Relaxed structures from a DFT study of these cases:
- bis(cyclopentadienyl)dimethylhafnium adsorbed on a full inhibitor layer of pyridine (bound by pyridine → C5H4N* + ½ H2; 4.7 per nm²) on bare W(110)
- the reaction [C5H4N]* + HfCp2Me2 → Me* + [C5H4N]Hf(C5H5)2Me* (HfCp2Me2 = bis(cyclopentadienyl)dimethylhafnium) at a full inhibitor layer of pyridine (bound by pyridine → C5H4N* + ½ H2; 4.7 per nm²) on bare W(110)
- the reaction HfCp2Me2 → Hf(C5H5)2Me* + Me* (HfCp2Me2 = bis(cyclopentadienyl)dimethylhafnium) at a full inhibitor layer of pyridine (bound by pyridine → C5H4N* + ½ H2; 4.7 per nm²) on bare W(110)
- bis(cyclopentadienyl)dimethylhafnium adsorbed on a full inhibitor layer of pyridine (bound by pyridine → C5H4N* + ½ H2; 4.7 per nm²), less one molecule per cell, on bare W(110)
- the reaction [C5H4N]* + HfCp2Me2 → Me* + [C5H4N]Hf(C5H5)2Me* (HfCp2Me2 = bis(cyclopentadienyl)dimethylhafnium) at a full inhibitor layer of pyridine (bound by pyridine → C5H4N* + ½ H2; 4.7 per nm²), less one molecule per cell, on bare W(110)
- the reaction HfCp2Me2 → Hf(C5H5)2Me* + Me* (HfCp2Me2 = bis(cyclopentadienyl)dimethylhafnium) at a full inhibitor layer of pyridine (bound by pyridine → C5H4N* + ½ H2; 4.7 per nm²), less one molecule per cell, on bare W(110)

They can include metastable forms and reference structures, such as a clean host or a free molecule. Learned potentials proposed many of the starting structures, and made any amorphous part.

A slab (C47H44HfN7W84), relaxed in r2SCAN+rVV10 with the first 42 atoms held:
183
Lattice="12.9382 0 0 -5.9863 11.47 0 0 0 30" pbc="T T F"
W 3.862 0.273 6
W 11.586 0.819 6
W 6.373 1.365 6
W 1.159 1.912 6
W 8.883 2.458 6
W 3.669 3.004 6
W -1.545 3.55 6
W 6.179 4.096 6
W 0.965 4.643 6
W 8.69 5.189 6
W 3.476 5.735 6
W -1.738 6.281 6
W 5.986 6.827 6
W 0.772 7.374 6
W 8.497 7.92 6
W 3.283 8.466 6
W -1.931 9.012 6
W 5.793 9.558 6
W 0.579 10.104 6
W -4.635 10.651 6
W 3.09 11.197 6
W 0 0 8.235
W 7.724 0.546 8.235
W 2.51 1.092 8.235
W 10.235 1.639 8.235
W 5.021 2.185 8.235
W -0.193 2.731 8.235
W 7.531 3.277 8.235
W 2.317 3.823 8.235
W 10.042 4.37 8.235
W 4.828 4.916 8.235
W -0.386 5.462 8.235
W 7.338 6.008 8.235
W 2.124 6.554 8.235
W -3.09 7.101 8.235
W 4.635 7.647 8.235
W -0.579 8.193 8.235
W 7.145 8.739 8.235
W 1.931 9.285 8.235
W -3.283 9.832 8.235
W 4.441 10.378 8.235
W -0.772 10.924 8.235
W 3.273 8.477 10.449
W 5.801 9.546 10.438
W -4.63 10.624 10.447
W 3.856 0.272 10.479
W 11.577 0.814 10.485
W 6.367 1.362 10.488
W 1.162 1.898 10.471
W 8.871 2.454 10.475
W 3.687 3.038 10.472
W -1.543 3.543 10.483
W 6.203 4.102 10.482
W 0.975 4.626 10.454
W 8.709 5.187 10.463
W 3.477 5.751 10.496
W -1.738 6.279 10.474
W 5.995 6.825 10.49
W 0.77 7.383 10.47
W 8.501 7.925 10.471
W -1.913 9.006 10.469
W 0.572 10.112 10.477
W 3.098 11.188 10.459
W 2.501 1.091 12.581
W 2.287 3.784 12.637
W -0.37 5.453 12.614
W 6.921 11.458 12.637
W 7.818 0.528 12.688
W 10.26 1.672 12.695
W 5.047 2.179 12.657
W -0.19 2.788 12.681
W 7.543 3.266 12.656
W 9.977 4.386 12.665
W 4.839 4.891 12.749
W 7.275 6.006 12.699
W 2.142 6.57 12.671
W -3.124 7.121 12.661
W 4.647 7.702 12.652
W -0.588 8.215 12.657
W 7.128 8.748 12.691
W 1.882 9.263 12.685
W -3.26 9.861 12.722
W 4.456 10.378 12.664
W -0.83 10.896 12.685
C -1.354 6.569 14.195
N 5.525 0.833 14.337
C 6.781 1.566 14.285
N -2.578 5.795 14.327
C -0.24 1.151 14.423
C 3.478 4.527 14.427
N 11.529 1.937 14.456
N 2.353 5.352 14.462
C 6.044 6.03 14.538
N 4.997 6.954 14.593
C 2.399 10.234 14.561
C -3.948 9.423 14.718
N 3.755 10.53 14.678
N 7.649 9.125 14.75
H -0.051 7.937 15.267
C -0.953 7.332 15.353
H 3.896 0.224 15.474
C 4.855 0.72 15.546
C 7.257 2.094 15.532
H 8.224 2.586 15.518
H 4.611 3.096 15.521
H 10.35 3.288 15.509
H 0.66 5.95 15.516
H 1.458 0.511 15.58
C 0.547 1.101 15.61
C 11.217 2.647 15.593
C 3.727 3.71 15.553
H 8.889 5.075 15.588
C 1.534 5.323 15.566
C 9.755 5.717 15.566
H 7.108 4.592 15.71
C 4.326 7.188 15.75
H 3.475 7.856 15.669
H 0.562 10.099 15.652
C 1.626 10.291 15.736
C 6.385 5.392 15.75
H 5.914 8.848 15.813
C 6.967 9.061 15.898
C 4.301 10.86 15.862
H 5.357 11.094 15.856
C -3.302 9.583 15.956
H -2.236 9.759 15.959
C -1.595 7.22 16.55
C 5.364 1.183 16.716
C 6.601 1.892 16.714
C 2.94 3.738 16.676
C 1.812 4.574 16.673
C -2.723 6.363 16.667
C 0.138 1.7 16.773
C -1.021 2.509 16.755
C 5.786 5.717 16.947
C 4.715 6.62 16.938
C 2.19 10.611 16.958
C 3.554 10.905 17.022
C 7.568 9.269 17.125
C -4.003 9.528 17.151
H -1.241 7.772 17.412
H 3.185 3.128 17.538
H 1.144 4.633 17.523
H 4.796 1.037 17.626
H 7.031 2.247 17.644
H -1.351 3.048 17.634
H -3.254 6.25 17.604
H 0.715 1.585 17.684
H 1.104 8.091 17.699
H 4.158 6.842 17.839
H 6.087 5.228 17.867
H 1.579 10.66 17.853
H 6.972 9.223 18.029
H 4.034 11.188 17.951
H -3.489 9.688 18.094
H -0.749 9.883 18.093
C 1.425 7.732 18.665
H 3.342 8.815 18.968
H -0.188 6.305 19.243
C -0.94 9.93 19.156
C 2.621 8.094 19.323
C 0.75 6.785 19.478
H -2.06 8.042 19.574
H 5.969 0.403 19.727
C -1.632 8.965 19.935
C -0.577 10.995 20.011
H 2.499 11.132 20.059
C 2.688 7.373 20.537
C 1.537 6.56 20.63
Hf 0.729 8.954 20.728
C 2.246 10.59 20.978
H 3.462 7.462 21.284
C -1.692 9.441 21.264
C -1.032 10.688 21.311
H 3.184 10.187 21.374
H 1.288 5.909 21.453
H 1.876 11.337 21.689
H -2.135 8.928 22.103
H -0.869 11.284 22.196
C 0.63 8.358 22.885
H -0.057 7.53 23.098
H 1.618 8.043 23.238
H 0.307 9.201 23.505

A slab (C35H28N7W84), relaxed in r2SCAN+rVV10 with the first 42 atoms held:
154
Lattice="12.9382 0 0 -5.9863 11.47 0 0 0 25" pbc="T T F"
W 3.862 0.273 6
W 11.586 0.819 6
W 6.373 1.365 6
W 1.159 1.912 6
W 8.883 2.458 6
W 3.669 3.004 6
W -1.545 3.55 6
W 6.179 4.096 6
W 0.965 4.643 6
W 8.69 5.189 6
W 3.476 5.735 6
W -1.738 6.281 6
W 5.986 6.827 6
W 0.772 7.374 6
W 8.497 7.92 6
W 3.283 8.466 6
W -1.931 9.012 6
W 5.793 9.558 6
W 0.579 10.104 6
W -4.635 10.651 6
W 3.09 11.197 6
W 0 0 8.235
W 7.724 0.546 8.235
W 2.51 1.092 8.235
W 10.235 1.639 8.235
W 5.021 2.185 8.235
W -0.193 2.731 8.235
W 7.531 3.277 8.235
W 2.317 3.823 8.235
W 10.042 4.37 8.235
W 4.828 4.916 8.235
W -0.386 5.462 8.235
W 7.338 6.008 8.235
W 2.124 6.554 8.235
W -3.09 7.101 8.235
W 4.635 7.647 8.235
W -0.579 8.193 8.235
W 7.145 8.739 8.235
W 1.931 9.285 8.235
W -3.283 9.832 8.235
W 4.441 10.378 8.235
W -0.772 10.924 8.235
W 11.556 0.821 10.441
W 1.172 1.89 10.435
W 8.719 5.182 10.427
W 3.863 0.272 10.483
W 6.368 1.356 10.482
W 8.891 2.467 10.504
W 3.676 3.022 10.459
W -1.536 3.554 10.485
W 6.214 4.089 10.458
W 0.985 4.628 10.453
W 3.487 5.755 10.48
W -1.739 6.263 10.488
W 5.986 6.834 10.504
W 0.756 7.371 10.465
W 8.488 7.923 10.47
W 3.283 8.469 10.484
W -1.917 9.012 10.464
W 5.799 9.539 10.484
W 0.572 10.113 10.483
W -4.639 10.629 10.459
W 3.098 11.186 10.466
W 12.864 0.026 12.615
W 2.452 1.11 12.61
W -0.119 2.743 12.628
W 7.509 3.281 12.649
W 2.337 3.831 12.618
W -3.08 7.106 12.628
W 7.781 0.564 12.701
W 10.259 1.675 12.671
W 4.998 2.186 12.655
W 4.861 4.873 12.69
W -0.334 5.455 12.706
W 7.347 5.963 12.651
W 2.119 6.556 12.652
W -0.601 8.211 12.654
W 1.857 9.319 12.656
W -3.281 9.851 12.667
W 4.427 10.427 12.689
W -0.842 10.91 12.692
W 9.987 4.399 12.798
W 4.624 7.674 12.787
W 7.149 8.754 12.766
N 5.506 0.815 14.335
C 6.66 1.684 14.261
C -0.906 3.67 14.339
C 3.459 5.226 14.273
C -1.362 6.59 14.257
C -4.735 11.269 14.273
N 10.74 3.024 14.375
N -2.656 5.938 14.398
C 6.327 6.418 14.437
N 3.38 6.674 14.388
N -4.617 9.83 14.37
N 6.119 7.821 14.468
C 2.287 10.409 14.504
N 3.638 10.752 14.651
H 0.079 7.793 15.34
H 1.283 1.622 15.429
C 6.946 2.439 15.449
H 7.777 3.136 15.412
H 3.27 3.394 15.41
C 3.113 4.467 15.442
C -0.901 7.328 15.402
C 1.453 0.552 15.475
C 4.807 0.705 15.527
H 9.354 2.009 15.548
H -1.981 11.449 15.504
C 10.249 2.611 15.597
C -0.364 4.095 15.588
H 0.545 4.679 15.563
C 9.654 5.919 15.625
C 2.912 7.231 15.561
H -4.173 8.189 15.562
H 2.888 8.311 15.57
C -4.252 9.267 15.571
H 5.839 9.539 15.582
H 0.448 10.137 15.57
H 6.168 4.647 15.654
H 8.74 5.34 15.656
C 6.117 5.724 15.67
C 5.905 8.466 15.662
C 1.494 10.4 15.672
C 4.139 11.096 15.858
H 5.175 11.419 15.868
C 5.132 1.408 16.641
C 6.222 2.318 16.599
C 2.681 5.073 16.592
C 2.543 6.485 16.637
C -1.589 7.329 16.585
C -2.79 6.577 16.706
C -4.049 10.003 16.701
C -4.222 11.411 16.663
C 10.856 2.91 16.775
C -0.913 3.717 16.778
C 5.898 6.386 16.842
C 5.808 7.805 16.843
C 2.025 10.688 16.915
C 3.375 11.055 17.003
H -1.185 7.852 17.444
H 4.552 1.26 17.543
H 6.481 2.908 17.471
H 2.456 4.475 17.468
H 2.2 6.991 17.531
H 1.865 0.529 17.568
H -3.319 6.509 17.649
H -3.79 9.488 17.617
H 10.42 2.54 17.695
H -0.45 4.013 17.713
H 5.782 5.831 17.767
H 5.647 8.365 17.755
H 1.401 10.66 17.801
H 3.829 11.32 17.95

A slab (C47H44HfN7W84), relaxed in r2SCAN+rVV10 with the first 42 atoms held:
183
Lattice="12.9382 0 0 -5.9863 11.47 0 0 0 30" pbc="T T F"
W 3.862 0.273 6
W 11.586 0.819 6
W 6.373 1.365 6
W 1.159 1.912 6
W 8.883 2.458 6
W 3.669 3.004 6
W -1.545 3.55 6
W 6.179 4.096 6
W 0.965 4.643 6
W 8.69 5.189 6
W 3.476 5.735 6
W -1.738 6.281 6
W 5.986 6.827 6
W 0.772 7.374 6
W 8.497 7.92 6
W 3.283 8.466 6
W -1.931 9.012 6
W 5.793 9.558 6
W 0.579 10.104 6
W -4.635 10.651 6
W 3.09 11.197 6
W 0 0 8.235
W 7.724 0.546 8.235
W 2.51 1.092 8.235
W 10.235 1.639 8.235
W 5.021 2.185 8.235
W -0.193 2.731 8.235
W 7.531 3.277 8.235
W 2.317 3.823 8.235
W 10.042 4.37 8.235
W 4.828 4.916 8.235
W -0.386 5.462 8.235
W 7.338 6.008 8.235
W 2.124 6.554 8.235
W -3.09 7.101 8.235
W 4.635 7.647 8.235
W -0.579 8.193 8.235
W 7.145 8.739 8.235
W 1.931 9.285 8.235
W -3.283 9.832 8.235
W 4.441 10.378 8.235
W -0.772 10.924 8.235
W 11.563 0.824 10.448
W 6.206 4.08 10.447
W 8.704 5.171 10.449
W -1.922 9.012 10.442
W 3.862 0.275 10.48
W 6.364 1.357 10.472
W 1.175 1.902 10.457
W 8.875 2.452 10.471
W 3.665 3.019 10.454
W -1.545 3.557 10.481
W 0.965 4.636 10.48
W 3.473 5.74 10.505
W -1.751 6.281 10.455
W 5.984 6.826 10.508
W 0.76 7.365 10.48
W 8.479 7.916 10.479
W 3.288 8.469 10.494
W 5.816 9.556 10.468
W 0.577 10.11 10.472
W -4.643 10.629 10.471
W 3.102 11.196 10.471
W 2.466 1.111 12.627
W 4.986 2.216 12.644
W 7.53 3.271 12.629
W 10.037 4.357 12.639
W -3.081 7.096 12.591
W -0.599 8.209 12.626
W -3.276 9.843 12.641
W 12.889 0.003 12.657
W 7.782 0.547 12.687
W 10.229 1.671 12.723
W -0.195 2.716 12.682
W 2.269 3.792 12.654
W 4.822 4.853 12.701
W -0.301 5.466 12.693
W 7.312 5.948 12.686
W 2.132 6.577 12.743
W 4.634 7.69 12.69
W 1.854 9.313 12.651
W 4.444 10.422 12.679
W -0.837 10.911 12.658
W 7.148 8.73 12.806
C 6.667 1.768 14.198
C -1.404 6.803 14.185
N 5.586 0.816 14.292
N -2.326 5.702 14.288
C -4.658 11.188 14.265
C 1.242 5.219 14.417
N 3.652 6.781 14.389
N -4.515 9.759 14.377
C 2.311 10.434 14.491
C 4.111 5.45 14.608
N 3.681 10.685 14.65
C -0.866 2.556 14.75
H 1.802 4.273 14.682
C 6.973 6.53 14.726
N 6.502 7.822 14.704
N 10.74 2.188 14.753
H 0.214 4.97 14.755
H 1.581 5.957 15.155
H 1.656 1.565 15.322
H 7.744 3.256 15.297
H -0.299 8.266 15.324
H 3.155 8.577 15.318
C 1.745 0.491 15.396
C 6.977 2.494 15.387
C -1.052 7.485 15.396
C 5.035 0.561 15.535
C -2.806 5.378 15.542
C 3.39 7.553 15.521
C -4.046 9.208 15.547
H 0.478 10.145 15.542
H -1.688 11.239 15.538
H 9.506 4.499 15.562
H -3.976 8.127 15.552
H 5.9 9.501 15.701
C 1.534 10.338 15.658
H 9.013 1.736 15.777
C 6.222 8.485 15.839
C 10.032 2.074 15.887
C 4.11 4.919 15.872
C 4.197 10.893 15.875
H 5.238 11.193 15.908
C -0.3 2.829 16.012
H 4.489 3.908 15.98
H 7.475 4.92 16.048
C 7.13 5.938 15.991
H 0.737 3.137 16.078
C 6.417 2.215 16.594
C -1.624 7.181 16.594
C -3.735 9.962 16.641
C -3.842 11.373 16.568
C 5.436 1.188 16.669
C -2.509 6.077 16.666
C 3.491 7.084 16.775
C 2.091 10.437 16.925
C 3.45 10.732 17.028
C 10.564 2.363 17.129
C 3.742 5.678 17.072
C 6.392 7.93 17.091
C -1.04 2.74 17.185
C 6.86 6.624 17.165
H 2.386 0.512 17.431
H 3.399 2.714 17.369
H 6.739 2.747 17.48
H 1.167 7.475 17.517
H -1.369 7.737 17.486
H -3.413 9.466 17.547
H 5.001 0.894 17.615
H 0.011 5.083 17.609
H -2.936 5.76 17.609
H 3.392 7.806 17.577
H 4.571 5.597 17.838
H 1.475 10.32 17.81
H 9.95 2.262 18.015
H 6.158 8.513 17.972
H 3.931 10.874 17.988
H -0.583 2.974 18.139
H 7.016 6.149 18.13
C 3.39 2.938 18.424
C 1.008 6.897 18.413
C 0.406 5.618 18.459
H 5.466 3.651 18.818
H 1.301 2.47 19.005
Hf 2.79 5.243 19.12
C 4.484 3.412 19.192
C 2.281 2.818 19.289
C 1.387 7.255 19.72
C 0.373 5.206 19.811
H 4.283 7.57 19.79
H 1.896 8.16 20.013
H -0.031 4.277 20.184
H 5.289 6.189 20.211
C 4.261 6.568 20.236
C 4.048 3.587 20.524
C 2.684 3.229 20.585
C 1.006 6.2 20.59
H 4.642 3.962 21.341
H 3.996 6.706 21.29
H 2.061 3.259 21.466
H 1.162 6.172 21.658

A slab (C47H44HfN7W84), relaxed in r2SCAN+rVV10 with the first 42 atoms held:
183
Lattice="12.9382 0 0 -5.9863 11.47 0 0 0 30" pbc="T T F"
W 3.862 0.273 6
W 11.586 0.819 6
W 6.373 1.365 6
W 1.159 1.912 6
W 8.883 2.458 6
W 3.669 3.004 6
W -1.545 3.55 6
W 6.179 4.096 6
W 0.965 4.643 6
W 8.69 5.189 6
W 3.476 5.735 6
W -1.738 6.281 6
W 5.986 6.827 6
W 0.772 7.374 6
W 8.497 7.92 6
W 3.283 8.466 6
W -1.931 9.012 6
W 5.793 9.558 6
W 0.579 10.104 6
W -4.635 10.651 6
W 3.09 11.197 6
W 0 0 8.235
W 7.724 0.546 8.235
W 2.51 1.092 8.235
W 10.235 1.639 8.235
W 5.021 2.185 8.235
W -0.193 2.731 8.235
W 7.531 3.277 8.235
W 2.317 3.823 8.235
W 10.042 4.37 8.235
W 4.828 4.916 8.235
W -0.386 5.462 8.235
W 7.338 6.008 8.235
W 2.124 6.554 8.235
W -3.09 7.101 8.235
W 4.635 7.647 8.235
W -0.579 8.193 8.235
W 7.145 8.739 8.235
W 1.931 9.285 8.235
W -3.283 9.832 8.235
W 4.441 10.378 8.235
W -0.772 10.924 8.235
W 3.871 0.275 10.441
W 0.774 7.382 10.445
W -1.918 9.008 10.45
W -4.639 10.637 10.447
W 3.103 11.175 10.446
W 11.583 0.822 10.471
W 6.375 1.364 10.492
W 1.157 1.888 10.485
W 8.879 2.452 10.478
W 3.684 3.015 10.495
W -1.549 3.555 10.459
W 6.195 4.095 10.466
W 0.987 4.619 10.472
W 8.705 5.19 10.456
W 3.474 5.733 10.523
W -1.742 6.282 10.457
W 5.99 6.835 10.495
W 8.485 7.925 10.464
W 3.284 8.466 10.462
W 5.799 9.571 10.489
W 0.584 10.11 10.455
W 2.447 1.082 12.616
W 10.141 1.649 12.596
W -0.355 5.5 12.582
W -0.558 8.215 12.616
W -3.237 9.838 12.612
W -0.846 10.877 12.643
W 7.72 0.495 12.725
W 5.101 2.15 12.667
W -0.274 2.81 12.714
W 7.558 3.265 12.659
W 10.023 4.423 12.666
W 7.293 5.997 12.656
W 2.166 6.577 12.704
W -3.112 7.128 12.68
W 4.696 7.687 12.685
W 7.154 8.727 12.72
W 1.881 9.258 12.677
W 4.421 10.415 12.72
W 12.864 0.051 12.801
W 2.313 3.733 12.787
W 4.873 4.837 12.759
C -1.248 6.565 14.211
C 9.378 3.053 14.315
N 5.345 0.659 14.391
N -2.524 5.899 14.355
C 1.302 0.76 14.541
C 6.647 1.218 14.474
C 3.478 4.717 14.492
C 6.122 5.969 14.515
C -0.234 0.847 14.608
H 9.729 1.997 14.576
C 0.93 3.24 14.639
N 2.63 5.828 14.629
N 5.204 7.017 14.643
C -3.674 9.077 14.553
C 2.388 10.097 14.591
C 1.891 2.125 14.662
H 8.319 3.087 14.653
N 7.923 8.839 14.758
N 3.752 10.313 14.751
C -0.52 2.974 14.971
H 9.904 3.646 15.062
H 1.214 4.169 15.113
H 1.768 0.015 15.18
H 3.579 0.106 15.312
H 0.191 7.76 15.253
H 2.702 2.198 15.379
H -1.015 3.832 15.426
C -0.687 7.145 15.391
C 4.537 0.558 15.506
H -1.803 9.416 15.522
N -0.766 1.715 15.59
H 4.551 3.205 15.559
H 7.147 4.439 15.604
C 9.871 5.793 15.621
H 0.527 9.931 15.649
C 3.85 4.024 15.665
C 6.542 5.331 15.699
H 8.873 5.383 15.65
C -2.847 9.191 15.682
C 7.022 1.645 15.792
C 1.603 10.005 15.76
H 8.017 2.022 15.947
C 2.222 6.2 15.864
H 1.661 7.115 15.924
C 4.715 7.335 15.857
H 3.915 8.055 15.864
C 7.456 8.656 15.992
C 4.313 10.362 15.969
H 5.382 10.54 15.98
H 6.395 8.537 16.084
C -1.188 6.899 16.633
H -5.4 10.982 16.607
C 4.941 0.92 16.75
C -2.421 6.195 16.741
C 6.235 1.482 16.894
C 3.379 4.374 16.907
H 9.513 3.647 16.963
C 2.548 5.499 16.999
C 6.17 5.782 16.952
C 5.215 6.798 17.025
C -3.336 9.002 16.963
C 2.187 9.971 17.012
C 8.264 8.673 17.115
C 3.574 10.135 17.115
H 9.077 1 17.248
H 2.139 1.576 17.277
H 1.064 3.745 17.515
H -0.453 4.64 17.493
H -0.685 7.273 17.518
H 4.283 0.76 17.595
C -5.372 11.462 17.565
H -2.91 6.064 17.697
Hf -0.928 1.892 17.776
C 9.767 3.043 17.816
H 3.688 3.827 17.792
H 6.557 5.308 17.848
H -2.68 9.095 17.822
C 1.438 1.072 17.924
H 6.619 1.75 17.873
H 1.579 9.844 17.902
C 9.537 1.656 17.965
C 0.098 3.848 18.005
H 2.174 5.852 17.951
H 4.809 7.134 17.972
H 7.821 8.501 18.087
H 4.066 10.119 18.076
H 6.002 10.362 18.696
C 6.721 11.165 18.656
C 10.393 3.507 18.995
H 0.283 4.184 19.03
C 10.019 1.269 19.234
C 1.108 1.449 19.248
H -2.213 4.513 19.186
H 9.984 0.274 19.648
C 0.087 0.594 19.704
H 1.549 2.262 19.802
C 10.544 2.417 19.87
H 12.563 0.62 20.678
H 11.005 2.453 20.846

A slab (C47H44HfN7W84), relaxed in r2SCAN+rVV10 with the first 42 atoms held:
183
Lattice="12.9382 0 0 -5.9863 11.47 0 0 0 30" pbc="T T F"
W 3.862 0.273 6
W 11.586 0.819 6
W 6.373 1.365 6
W 1.159 1.912 6
W 8.883 2.458 6
W 3.669 3.004 6
W -1.545 3.55 6
W 6.179 4.096 6
W 0.965 4.643 6
W 8.69 5.189 6
W 3.476 5.735 6
W -1.738 6.281 6
W 5.986 6.827 6
W 0.772 7.374 6
W 8.497 7.92 6
W 3.283 8.466 6
W -1.931 9.012 6
W 5.793 9.558 6
W 0.579 10.104 6
W -4.635 10.651 6
W 3.09 11.197 6
W 0 0 8.235
W 7.724 0.546 8.235
W 2.51 1.092 8.235
W 10.235 1.639 8.235
W 5.021 2.185 8.235
W -0.193 2.731 8.235
W 7.531 3.277 8.235
W 2.317 3.823 8.235
W 10.042 4.37 8.235
W 4.828 4.916 8.235
W -0.386 5.462 8.235
W 7.338 6.008 8.235
W 2.124 6.554 8.235
W -3.09 7.101 8.235
W 4.635 7.647 8.235
W -0.579 8.193 8.235
W 7.145 8.739 8.235
W 1.931 9.285 8.235
W -3.283 9.832 8.235
W 4.441 10.378 8.235
W -0.772 10.924 8.235
W 3.875 0.275 10.438
W 0.772 7.379 10.448
W -4.638 10.635 10.44
W 11.586 0.821 10.465
W 6.371 1.368 10.488
W 1.158 1.888 10.481
W 8.873 2.45 10.481
W 3.68 3.021 10.494
W -1.549 3.552 10.457
W 6.193 4.098 10.467
W 0.984 4.621 10.479
W 8.708 5.188 10.461
W 3.471 5.734 10.525
W -1.743 6.28 10.463
W 5.987 6.833 10.494
W 8.486 7.921 10.465
W 3.28 8.466 10.465
W -1.921 9.006 10.451
W 5.801 9.568 10.477
W 0.596 10.116 10.475
W 3.101 11.181 10.451
W 2.449 1.078 12.608
W 10.157 1.658 12.588
W -0.359 5.496 12.586
W -0.568 8.205 12.616
W -3.242 9.84 12.601
W -0.847 10.876 12.634
W 5.099 2.154 12.654
W -0.271 2.8 12.719
W 7.558 3.257 12.663
W 10.029 4.416 12.67
W 7.287 5.988 12.659
W 2.168 6.575 12.718
W -3.114 7.143 12.704
W 4.693 7.681 12.692
W 7.155 8.719 12.708
W 1.879 9.234 12.661
W 4.412 10.406 12.687
W 12.877 0.038 12.788
W 7.743 0.472 12.785
W 2.301 3.731 12.787
W 4.861 4.848 12.757
C -1.256 6.587 14.214
C 9.391 3.032 14.316
N 5.325 0.674 14.369
N -2.513 5.877 14.351
C 1.307 0.723 14.532
C 6.581 1.335 14.457
C 3.5 4.694 14.494
C 6.149 5.965 14.525
C -3.643 8.983 14.52
C 2.294 10.563 14.507
C -0.236 0.807 14.596
H 9.735 1.979 14.582
C 0.936 3.199 14.648
N 2.624 5.782 14.633
N 5.205 6.991 14.638
C 1.892 2.082 14.672
H 8.337 3.087 14.653
N 7.96 8.715 14.745
N 3.68 10.493 14.683
C -0.518 2.936 14.973
H 9.929 3.63 15.05
H 1.22 4.121 15.134
H -4.221 11.44 15.168
H 3.582 0.025 15.271
H 0.176 7.76 15.287
H 2.703 2.151 15.388
H -1.004 3.788 15.45
C -0.683 7.115 15.414
C 4.513 0.526 15.479
H 4.578 3.181 15.548
H -1.766 9.37 15.453
H 0.418 10.141 15.454
N -0.765 1.669 15.578
H 7.176 4.45 15.633
H 8.893 5.333 15.648
C 9.893 5.737 15.622
C -2.801 9.123 15.634
C 1.492 10.153 15.59
C 3.858 3.982 15.659
C 6.548 5.327 15.717
C 6.915 1.769 15.787
C 4.676 7.288 15.841
H 3.854 7.981 15.821
C 2.184 6.116 15.87
H 1.601 7.016 15.936
C 4.214 10.286 15.897
H 5.297 10.298 15.935
H 7.873 2.226 15.963
C 7.528 8.497 15.987
H 6.476 8.332 16.103
H -5.534 10.838 16.479
C 4.889 0.89 16.729
C -2.384 6.092 16.749
C -1.153 6.801 16.653
C 2.045 9.839 16.827
C 6.145 1.529 16.886
H 9.562 3.597 16.938
C 3.351 4.289 16.897
C -3.263 8.939 16.926
H 9.041 0.951 17.031
C 2.494 5.395 16.995
C 6.134 5.758 16.963
C 5.154 6.755 17.018
C 3.422 9.958 16.988
C 8.355 8.554 17.097
H 2.076 1.333 17.264
H -0.636 7.136 17.545
C -5.495 11.265 17.463
H 4.24 0.678 17.569
H 1.074 3.551 17.632
H -0.423 4.481 17.599
H -2.86 5.925 17.706
H 1.41 9.546 17.657
C 9.482 1.546 17.811
Hf 11.961 1.734 17.751
C 9.752 2.934 17.764
H 3.649 3.726 17.775
H -2.597 9.062 17.773
C 1.351 0.825 17.881
H 6.51 1.812 17.867
H 6.504 5.283 17.864
H 2.09 5.717 17.946
H 3.889 9.746 17.94
H 4.71 7.066 17.957
C 0.094 3.655 18.095
H 7.933 8.367 18.076
H 5.826 10.173 18.524
C 6.577 10.947 18.53
C 10.332 3.306 18.997
C 9.893 1.069 19.074
H 0.251 3.944 19.139
C 1.021 1.149 19.219
H 10.674 4.292 19.265
H 9.813 0.051 19.421
C -0.036 0.312 19.624
H 1.484 1.92 19.815
C 10.414 2.16 19.807
H 12.429 0.31 20.593
H 10.826 2.121 20.804
